Relaxed structures: Fm-3m Na2O(111) on I-42d CdSiAs2(110)

7 cells of Na2O(111) on 2 of CdSiAs2(110), with [1-21] along [1-11]; the film is strained by +2.8% and −2.0% in the plane and −0.1% along its normal. The learned potential PET-MAD placed the film on the substrate, for up to three pairs of terminations. DFT then relaxed up to 6 Å on each side of the interface, with the rest of the substrate held and the rest of the film rigid, and the same atoms of each slab alone.

The interface (44 As, 22 Cd, 84 Na, 42 O and 22 Si atoms), relaxed in r2SCAN+rVV10:
214
Lattice="6.8707 0 0 3.262 13.259 0 0 0 56" pbc="T T F"
As 2.677 6.015 7.366
As 7.743 12.645 7.366
As 6.681 2.437 7.861
As 4.877 9.067 7.861
Si 6.366 0.138 8.317
Cd 2.218 3.59 8.26
Si 4.561 6.768 8.317
Cd 7.284 10.22 8.26
As 6.077 5.722 9.747
As 4.272 12.351 9.747
Cd 1.731 6.607 9.835
Cd 6.798 13.237 9.835
Si 5.933 3.349 9.904
Si 4.129 9.979 9.904
As 3.702 2.596 10.165
As 8.768 9.225 10.165
As 7.119 2.643 11.854
As 5.315 9.272 11.854
Cd 0.019 0.017 12.04
Cd 5.085 6.646 12.04
Si 2.505 3.314 12.051
Si 7.571 9.943 12.051
As 2.62 5.673 12.182
As 7.686 12.302 12.182
As 3.515 2.352 13.946
As 8.581 8.982 13.946
Si 3.435 0 14.115
Cd 5.968 3.315 14.115
Si 1.631 6.63 14.115
Cd 4.164 9.944 14.115
As 6.253 5.935 14.283
As 4.449 12.564 14.283
As 2.818 5.935 16.032
As 7.884 12.564 16.032
Si 0 0 16.201
Cd 2.533 3.315 16.201
Si 5.066 6.63 16.201
Cd 7.599 9.944 16.201
As 6.95 2.352 16.369
As 5.146 8.982 16.369
As 6.048 5.667 18.118
As 4.244 12.296 18.118
Cd 3.435 0 18.287
Si 5.968 3.315 18.287
Cd 1.631 6.63 18.287
Si 4.164 9.944 18.287
As 3.72 2.62 18.455
As 8.786 9.25 18.455
As 7.155 2.62 20.204
As 5.351 9.25 20.204
Cd 0 0 20.372
Si 2.533 3.315 20.372
Cd 5.066 6.63 20.372
Si 7.599 9.944 20.372
As 2.613 5.667 20.541
As 7.679 12.296 20.541
As 3.515 2.352 22.29
As 8.581 8.982 22.29
Si 3.435 0 22.458
Cd 5.968 3.315 22.458
Si 1.631 6.63 22.458
Cd 4.164 9.944 22.458
As 6.253 5.935 22.627
As 4.449 12.564 22.627
As 2.833 5.921 24.387
As 7.884 12.585 24.382
Si 6.868 0.033 24.521
Si 5.067 6.687 24.509
Cd 2.57 3.266 24.578
Cd 7.658 9.929 24.567
As 6.963 2.385 24.694
As 5.158 9.038 24.715
As 6.058 5.681 26.394
As 4.211 12.371 26.46
Si 5.935 3.32 26.599
Si 4.123 10.004 26.633
Cd 1.656 6.628 26.655
Cd 6.818 12.884 26.827
As 3.749 2.399 26.876
As 8.769 9.264 26.878
Si 2.348 3.74 28.157
Si 7.421 10.724 28.216
Cd 4.804 6.979 28.279
Cd 6.563 0.158 28.55
As 7.068 2.886 28.604
As 5.28 9.616 28.651
As 2.557 5.796 29.056
As 8.036 12.075 30.082
Na 3.308 1.082 30.805
Na 4.147 11.456 30.97
Na 7.341 5.869 31.229
Na 7.179 9.378 31.153
Na 3.935 4.138 31.254
Na 3.884 7.82 31.271
Na 7.213 2.252 31.385
O 8.557 11.403 31.686
O 1.518 0.29 32.038
O 4.911 2.174 32.135
O 1.552 4.015 32.243
O 5.014 5.961 32.162
O 8.433 7.806 32.189
O 5.046 9.707 32.19
Na 6.11 0.223 32.659
Na 2.765 9.665 32.847
Na 6.094 11.707 32.763
Na 6.137 4.089 32.949
Na 2.699 5.922 32.904
Na 2.716 2.215 33.021
Na 6.154 7.779 32.968
Na 1.534 0.238 34.404
Na 5.021 2.116 34.464
Na 1.529 4.062 34.547
Na 4.941 5.936 34.522
Na 8.404 7.819 34.501
Na 4.979 9.735 34.471
Na 8.339 11.588 34.567
O 6.166 0.213 35.216
O 6.083 11.634 35.219
O 2.693 2.124 35.316
O 6.114 4.027 35.307
O 2.68 5.939 35.315
O 6.093 7.826 35.32
O 2.64 9.746 35.257
Na 3.867 0.268 36.055
Na 7.297 2.126 36.06
Na 3.845 4.024 36.074
Na 7.251 5.939 36.082
Na 3.809 7.844 36.069
Na 7.212 9.703 36.076
Na 3.783 11.619 36.053
Na 6.156 0.239 37.652
Na 2.696 2.133 37.652
Na 6.106 4.027 37.652
Na 2.646 5.921 37.652
Na 6.057 7.815 37.652
Na 2.597 9.709 37.652
Na 6.007 11.604 37.652
O 3.87 0.241 38.438
O 7.28 2.135 38.438
O 3.82 4.029 38.438
O 7.231 5.923 38.438
O 3.77 7.817 38.438
O 7.181 9.711 38.438
O 3.721 11.606 38.438
Na 1.585 0.243 39.227
Na 4.996 2.137 39.227
Na 1.536 4.032 39.227
Na 4.946 5.926 39.227
Na 8.357 7.82 39.227
Na 4.897 9.714 39.227
Na 8.307 11.608 39.227
Na 3.866 0.239 40.803
Na 7.276 2.133 40.803
Na 3.816 4.027 40.803
Na 7.227 5.921 40.803
Na 3.767 7.815 40.803
Na 7.177 9.709 40.803
Na 3.717 11.604 40.803
O 1.579 0.241 41.589
O 4.99 2.135 41.589
O 1.53 4.029 41.589
O 4.94 5.923 41.589
O 8.351 7.817 41.589
O 4.891 9.711 41.589
O 8.301 11.606 41.589
Na 6.166 0.243 42.377
Na 2.705 2.137 42.377
Na 6.116 4.032 42.377
Na 2.656 5.926 42.377
Na 6.066 7.82 42.377
Na 2.606 9.714 42.377
Na 6.017 11.608 42.377
Na 1.576 0.239 43.953
Na 4.986 2.133 43.953
Na 1.526 4.027 43.953
Na 4.937 5.921 43.953
Na 8.347 7.815 43.953
Na 4.887 9.709 43.953
Na 8.298 11.604 43.953
O 6.147 0.24 44.737
O 2.687 2.134 44.737
O 6.098 4.028 44.737
O 2.638 5.922 44.737
O 6.048 7.816 44.737
O 2.588 9.711 44.737
O 5.999 11.605 44.737
Na 3.862 0.242 45.516
Na 7.273 2.136 45.516
Na 3.812 4.03 45.516
Na 7.223 5.924 45.516
Na 3.763 7.819 45.516
Na 7.173 9.713 45.516
Na 3.713 11.607 45.516
Na 6.118 0.228 47.09
Na 2.658 2.122 47.09
Na 6.068 4.016 47.09
Na 2.608 5.91 47.09
Na 6.018 7.804 47.09
Na 2.558 9.699 47.09
Na 5.969 11.593 47.09
O 3.831 0.229 47.891
O 7.242 2.123 47.891
O 3.782 4.017 47.891
O 7.192 5.911 47.891
O 3.732 7.806 47.891
O 7.143 9.7 47.891
O 3.683 11.594 47.891
Na 1.521 0.229 48.713
Na 4.931 2.123 48.713
Na 1.471 4.017 48.713
Na 4.882 5.911 48.713
Na 8.292 7.805 48.713
Na 4.832 9.699 48.713
Na 8.243 11.593 48.713

The strained slab of Fm-3m Na2O(111) alone (84 Na and 42 O atoms), relaxed in r2SCAN+rVV10:
126
Lattice="6.8707 0 0 3.262 13.259 0 0 0 30.72" pbc="T T F"
Na 3.965 0.253 6.662
Na 7.376 2.147 6.662
Na 3.914 4.041 6.663
Na 7.326 5.935 6.663
Na 3.866 7.829 6.663
Na 7.276 9.723 6.663
Na 3.816 11.617 6.662
O 1.655 0.251 7.473
O 5.065 2.145 7.472
O 1.606 4.039 7.473
O 5.016 5.933 7.473
O 8.426 7.828 7.473
O 4.966 9.722 7.473
O 8.377 11.616 7.472
Na 6.238 0.254 8.261
Na 2.779 2.147 8.262
Na 6.189 4.041 8.26
Na 2.729 5.936 8.261
Na 6.139 7.83 8.261
Na 2.679 9.724 8.26
Na 6.089 11.619 8.261
Na 1.624 0.241 9.839
Na 5.036 2.135 9.84
Na 1.575 4.03 9.839
Na 4.986 5.923 9.84
Na 8.396 7.818 9.84
Na 4.936 9.712 9.839
Na 8.347 11.606 9.839
O 6.205 0.243 10.632
O 2.745 2.137 10.632
O 6.155 4.032 10.632
O 2.695 5.926 10.632
O 6.106 7.82 10.632
O 2.646 9.714 10.632
O 6.056 11.608 10.632
Na 3.915 0.245 11.42
Na 7.326 2.139 11.42
Na 3.865 4.033 11.42
Na 7.276 5.928 11.42
Na 3.816 7.822 11.42
Na 7.226 9.716 11.42
Na 3.766 11.61 11.42
Na 6.171 0.234 12.998
Na 2.711 2.128 12.998
Na 6.122 4.022 12.998
Na 2.662 5.916 12.998
Na 6.072 7.81 12.998
Na 2.612 9.704 12.998
Na 6.023 11.598 12.998
O 3.885 0.235 13.784
O 7.296 2.13 13.784
O 3.836 4.024 13.784
O 7.246 5.918 13.784
O 3.786 7.812 13.784
O 7.196 9.706 13.784
O 3.736 11.6 13.784
Na 1.601 0.238 14.573
Na 5.011 2.132 14.573
Na 1.551 4.026 14.573
Na 4.962 5.92 14.573
Na 8.372 7.815 14.573
Na 4.912 9.709 14.573
Na 8.323 11.603 14.573
Na 3.881 0.234 16.148
Na 7.292 2.128 16.148
Na 3.832 4.022 16.148
Na 7.242 5.916 16.148
Na 3.782 7.81 16.148
Na 7.193 9.704 16.148
Na 3.733 11.598 16.148
O 1.595 0.235 16.934
O 5.005 2.13 16.934
O 1.545 4.024 16.934
O 4.956 5.918 16.934
O 8.366 7.812 16.934
O 4.906 9.706 16.934
O 8.317 11.6 16.934
Na 6.181 0.238 17.723
Na 2.721 2.132 17.723
Na 6.131 4.026 17.723
Na 2.671 5.92 17.723
Na 6.082 7.815 17.723
Na 2.622 9.709 17.723
Na 6.032 11.603 17.723
Na 1.591 0.234 19.299
Na 5.002 2.128 19.299
Na 1.542 4.022 19.299
Na 4.952 5.916 19.299
Na 8.363 7.81 19.299
Na 4.902 9.704 19.299
Na 8.313 11.598 19.299
O 6.163 0.235 20.083
O 2.703 2.129 20.083
O 6.113 4.023 20.083
O 2.653 5.917 20.083
O 6.064 7.811 20.083
O 2.604 9.706 20.083
O 6.014 11.6 20.083
Na 3.877 0.237 20.861
Na 7.288 2.131 20.861
Na 3.828 4.025 20.861
Na 7.238 5.919 20.861
Na 3.778 7.813 20.861
Na 7.189 9.707 20.861
Na 3.729 11.602 20.861
Na 6.133 0.223 22.435
Na 2.673 2.117 22.435
Na 6.083 4.011 22.435
Na 2.623 5.905 22.435
Na 6.034 7.799 22.435
Na 2.574 9.693 22.435
Na 5.984 11.588 22.435
O 3.847 0.224 23.237
O 7.257 2.118 23.237
O 3.797 4.012 23.237
O 7.208 5.906 23.237
O 3.748 7.8 23.237
O 7.158 9.694 23.237
O 3.698 11.589 23.237
Na 1.536 0.223 24.059
Na 4.947 2.117 24.059
Na 1.487 4.012 24.059
Na 4.897 5.906 24.059
Na 8.308 7.8 24.059
Na 4.848 9.694 24.059
Na 8.258 11.588 24.059
